Relaxed surfaces of NiIr2 (Immm)

Miller indices refer to the conventional cell with roughly a = 2.7 Å, b = 3.7 Å, c = 7.9 Å. A slab's termination, or an adsorbate's site, needn't be the most stable one. Unless it was free, the lattice is the bulk crystal's, which may come from another functional.

A (110) slab with H added as an adsorbate (HIr24Ni12), relaxed in RPBE with the first 18 atoms held:
37
Lattice="-6.8661 4.0053 0 -0.0717 -8.0107 0 0 0 20.9439" pbc="T T F"
Ni -6.936 -4.002 5.913
Ni -2.335 -4.002 5.913
Ni -4.6 0.003 5.913
Ir -2.368 -6.661 5.968
Ir -4.633 -5.34 5.968
Ir -4.633 -2.656 5.968
Ir -0.032 -2.656 5.968
Ir -6.897 -1.335 5.968
Ir -2.296 -1.335 5.968
Ir -1.561 -5.272 8.127
Ir -3.821 -3.953 8.127
Ir -3.825 -1.267 8.127
Ir -6.086 0.052 8.127
Ir -1.485 0.052 8.127
Ir -6.09 2.738 8.127
Ni -6.131 -2.622 8.154
Ni -1.53 -2.622 8.154
Ni -3.794 1.383 8.154
Ir -0.755 -6.574 10.321
Ni -3.053 -5.219 10.302
Ir -5.353 -3.899 10.316
Ir -0.747 -3.88 10.319
Ir -3.023 -2.578 10.319
Ni -5.308 -1.218 10.296
Ni -0.707 -1.211 10.291
Ir -3.026 0.12 10.315
Ir -5.279 1.443 10.322
Ir -2.271 -6.509 12.472
Ni -6.843 -3.838 12.519
Ni -2.242 -3.836 12.526
Ir -4.54 -2.48 12.473
Ir -6.813 -1.178 12.475
Ir -2.21 -1.177 12.471
Ni -4.507 0.167 12.531
Ir -6.825 1.492 12.475
Ir -4.528 -5.185 12.56
H -4.611 -5.197 14.156

A (110) slab with H added as an adsorbate (HIr24Ni12), relaxed in RPBE with the first 18 atoms held:
37
Lattice="-6.8661 4.0053 0 -0.0717 -8.0107 0 0 0 20.9439" pbc="T T F"
Ni -6.936 -4.002 5.913
Ni -2.335 -4.002 5.913
Ni -4.6 0.003 5.913
Ir -2.368 -6.661 5.968
Ir -4.633 -5.34 5.968
Ir -4.633 -2.656 5.968
Ir -0.032 -2.656 5.968
Ir -6.897 -1.335 5.968
Ir -2.296 -1.335 5.968
Ir -1.561 -5.272 8.127
Ir -3.821 -3.953 8.127
Ir -3.825 -1.267 8.127
Ir -6.086 0.052 8.127
Ir -1.485 0.052 8.127
Ir -6.09 2.738 8.127
Ni -6.131 -2.622 8.154
Ni -1.53 -2.622 8.154
Ni -3.794 1.383 8.154
Ir -0.756 -6.573 10.326
Ni -3.045 -5.223 10.294
Ir -5.357 -3.889 10.313
Ir -0.753 -3.894 10.319
Ir -3.015 -2.575 10.319
Ni -5.316 -1.215 10.293
Ni -0.711 -1.215 10.29
Ir -3.018 0.117 10.311
Ir -5.283 1.431 10.312
Ir -2.308 -6.54 12.501
Ir -4.565 -5.184 12.475
Ni -6.844 -3.849 12.527
Ni -2.252 -3.832 12.547
Ir -4.542 -2.513 12.478
Ir -6.781 -1.181 12.508
Ir -2.216 -1.189 12.475
Ni -4.518 0.162 12.511
Ir -6.804 1.526 12.47
H -1.385 -5.261 13.529

A (110) slab with H added as an adsorbate (HIr24Ni12), relaxed in RPBE with the first 18 atoms held:
37
Lattice="-6.8661 4.0053 0 -0.0717 -8.0107 0 0 0 20.9439" pbc="T T F"
Ni -6.936 -4.002 5.913
Ni -2.335 -4.002 5.913
Ni -4.6 0.003 5.913
Ir -2.368 -6.661 5.968
Ir -4.633 -5.34 5.968
Ir -4.633 -2.656 5.968
Ir -0.032 -2.656 5.968
Ir -6.897 -1.335 5.968
Ir -2.296 -1.335 5.968
Ir -1.561 -5.272 8.127
Ir -3.821 -3.953 8.127
Ir -3.825 -1.267 8.127
Ir -6.086 0.052 8.127
Ir -1.485 0.052 8.127
Ir -6.09 2.738 8.127
Ni -6.131 -2.622 8.154
Ni -1.53 -2.622 8.154
Ni -3.794 1.383 8.154
Ir -0.748 -6.577 10.322
Ni -3.048 -5.223 10.287
Ir -5.357 -3.887 10.322
Ir -0.755 -3.9 10.315
Ir -3.024 -2.576 10.315
Ni -5.314 -1.22 10.305
Ni -0.709 -1.214 10.298
Ir -3.02 0.112 10.313
Ir -5.283 1.433 10.314
Ir -2.298 -6.524 12.471
Ir -4.551 -5.209 12.471
Ni -2.249 -3.852 12.511
Ir -4.512 -2.512 12.506
Ir -6.835 -1.157 12.507
Ir -2.211 -1.18 12.474
Ni -4.51 0.16 12.526
Ir -6.807 1.501 12.474
Ni -6.855 -3.861 12.563
H -6.049 -2.48 13.543

A (110) slab with CH3 added as an adsorbate (CH3Ir24Ni12), relaxed in RPBE with the first 18 atoms held:
40
Lattice="-6.8661 4.0053 0 -0.0717 -8.0107 0 0 0 20.9439" pbc="T T F"
Ni -6.936 -4.002 5.913
Ni -2.335 -4.002 5.913
Ni -4.6 0.003 5.913
Ir -2.368 -6.661 5.968
Ir -4.633 -5.34 5.968
Ir -4.633 -2.656 5.968
Ir -0.032 -2.656 5.968
Ir -6.897 -1.335 5.968
Ir -2.296 -1.335 5.968
Ir -1.561 -5.272 8.127
Ir -3.821 -3.953 8.127
Ir -3.825 -1.267 8.127
Ir -6.086 0.052 8.127
Ir -1.485 0.052 8.127
Ir -6.09 2.738 8.127
Ni -6.131 -2.622 8.154
Ni -1.53 -2.622 8.154
Ni -3.794 1.383 8.154
Ir -0.77 -6.582 10.33
Ni -3.037 -5.235 10.311
Ir -5.351 -3.893 10.314
Ir -0.756 -3.904 10.315
Ir -3.012 -2.562 10.312
Ni -5.314 -1.22 10.289
Ni -0.706 -1.215 10.287
Ir -3.008 0.124 10.33
Ir -5.272 1.427 10.31
Ir -4.54 -5.19 12.465
Ni -6.826 -3.857 12.502
Ni -2.234 -3.837 12.508
Ir -4.538 -2.513 12.472
Ir -6.786 -1.17 12.468
Ir -2.205 -1.209 12.469
Ni -4.509 0.151 12.51
Ir -6.801 1.496 12.468
Ir -2.281 -6.503 12.625
C -2.218 -6.588 14.759
H -1.382 -7.218 15.087
H -3.086 1.004 15.136
H -2.085 -5.573 15.153

A (110) slab with CH3 added as an adsorbate (CH3Ir24Ni12), relaxed in RPBE with the first 18 atoms held:
40
Lattice="-6.8661 4.0053 0 -0.0717 -8.0107 0 0 0 20.9439" pbc="T T F"
Ni -6.936 -4.002 5.913
Ni -2.335 -4.002 5.913
Ni -4.6 0.003 5.913
Ir -2.368 -6.661 5.968
Ir -4.633 -5.34 5.968
Ir -4.633 -2.656 5.968
Ir -0.032 -2.656 5.968
Ir -6.897 -1.335 5.968
Ir -2.296 -1.335 5.968
Ir -1.561 -5.272 8.127
Ir -3.821 -3.953 8.127
Ir -3.825 -1.267 8.127
Ir -6.086 0.052 8.127
Ir -1.485 0.052 8.127
Ir -6.09 2.738 8.127
Ni -6.131 -2.622 8.154
Ni -1.53 -2.622 8.154
Ni -3.794 1.383 8.154
Ir -0.757 -6.57 10.312
Ni -3.058 -5.236 10.276
Ir -5.356 -3.897 10.311
Ir -0.755 -3.879 10.322
Ir -3.015 -2.573 10.318
Ni -5.317 -1.215 10.288
Ni -0.704 -1.225 10.321
Ir -3.015 0.083 10.347
Ir -5.299 1.428 10.318
Ir -2.289 -6.488 12.469
Ir -4.558 -5.182 12.471
Ni -2.284 -3.879 12.469
Ni -6.84 -3.812 12.482
Ir -4.574 -2.51 12.468
Ir -6.824 -1.186 12.475
Ir -2.237 -1.15 12.535
Ni -4.533 0.171 12.52
Ir -6.823 1.497 12.578
C -0.894 -1.989 14.427
H -1.898 -1.403 14.451
H -1.146 -2.896 14.99
H -0.222 -1.334 14.994
